Relaxed crystal structures

CuZn4O5 (I-4), relaxed in r2SCAN+U+rVV10:
{"group": "I-4", "cell": {"a": 7.479, "c": 4.109}, "sites": [["Cu", "2a", 0, 0, 0], ["Zn", "8g", 0.406, 0.2043, 0.9975], ["O", "8g", 0.2026, 0.1034, 0.2356], ["O", "2c", 0, 0.5, 0.25]]}

CuMg3O4 (I4/mmm), relaxed in r2SCAN+U+rVV10:
{"group": "I4/mmm", "cell": {"a": 4.118, "c": 8.738}, "sites": [["Cu", "2a", 0, 0, 0], ["Mg", "2b", 0, 0, 0.5], ["Mg", "4d", 0, 0.5, 0.25], ["O", "4c", 0, 0.5, 0], ["O", "4e", 0, 0, 0.2621]]}

CuMg3O4 (I41/acd), relaxed in r2SCAN+U+rVV10:
{"group": "I4_1/acd", "origin": 2, "cell": {"a": 5.962, "c": 16.722}, "sites": [["Cu", "8b", 0, 0.25, 0.125], ["Mg", "8a", 0, 0.25, 0.375], ["Mg", "16e", 0.2524, 0, 0.25], ["O", "16d", 0, 0.25, 0.2517], ["O", "16f", 0.2305, 0.4805, 0.125]]}

CuMg3O4 (P4122), relaxed in r2SCAN+U+rVV10:
{"group": "P4_122", "cell": {"a": 5.816, "c": 8.806}, "sites": [["Cu", "4a", 0, 0.2483, 0], ["Mg", "4a", 0, 0.7545, 0], ["Mg", "4b", 0.5, 0.2478, 0], ["Mg", "4b", 0.5, 0.7541, 0], ["O", "8d", 0.2494, 0.0057, 0.0157], ["O", "8d", 0.2498, 0.4961, 0.0033]]}

CuMg4O5 (I4/m), relaxed in r2SCAN+U+rVV10:
{"group": "I4/m", "cell": {"a": 6.553, "c": 4.321}, "sites": [["Cu", "2a", 0, 0, 0], ["Mg", "8h", 0.3994, 0.2032, 0], ["O", "2b", 0, 0, 0.5], ["O", "8h", 0.3003, 0.901, 0]]}

CuNi3O4 (P4122), relaxed in r2SCAN+U+rVV10:
{"group": "P4_122", "cell": {"a": 5.811, "c": 8.686}, "sites": [["Cu", "4a", 0, 0.2479, 0], ["Ni", "4a", 0, 0.7525, 0], ["Ni", "4b", 0.5, 0.2483, 0], ["Ni", "4b", 0.5, 0.7525, 0], ["O", "8d", 0.2489, 0.0069, 0.0155], ["O", "8d", 0.2489, 0.4939, 0.0054]]}

CuNi3O4 (C2/m), relaxed in r2SCAN+U+rVV10:
{"group": "C2/m", "cell": {"a": 5.228, "b": 2.889, "c": 9.805, "beta": 95.53}, "sites": [["Cu", "2a", 0, 0, 0], ["Ni", "2d", 0, 0.5, 0.5], ["Ni", "4i", 0.2081, 0, 0.7468], ["O", "4i", 0.1456, 0, 0.3768], ["O", "4i", 0.451, 0, 0.1338]]}

CuNi3O4 (I4/mcm), relaxed in r2SCAN+U+rVV10:
{"group": "I4/mcm", "cell": {"a": 5.951, "c": 8.271}, "sites": [["Cu", "4d", 0, 0.5, 0], ["Ni", "4c", 0, 0, 0], ["Ni", "8e", 0.25, 0.25, 0.25], ["O", "4a", 0, 0, 0.25], ["O", "4b", 0, 0.5, 0.25], ["O", "8h", 0.228, 0.728, 0]]}
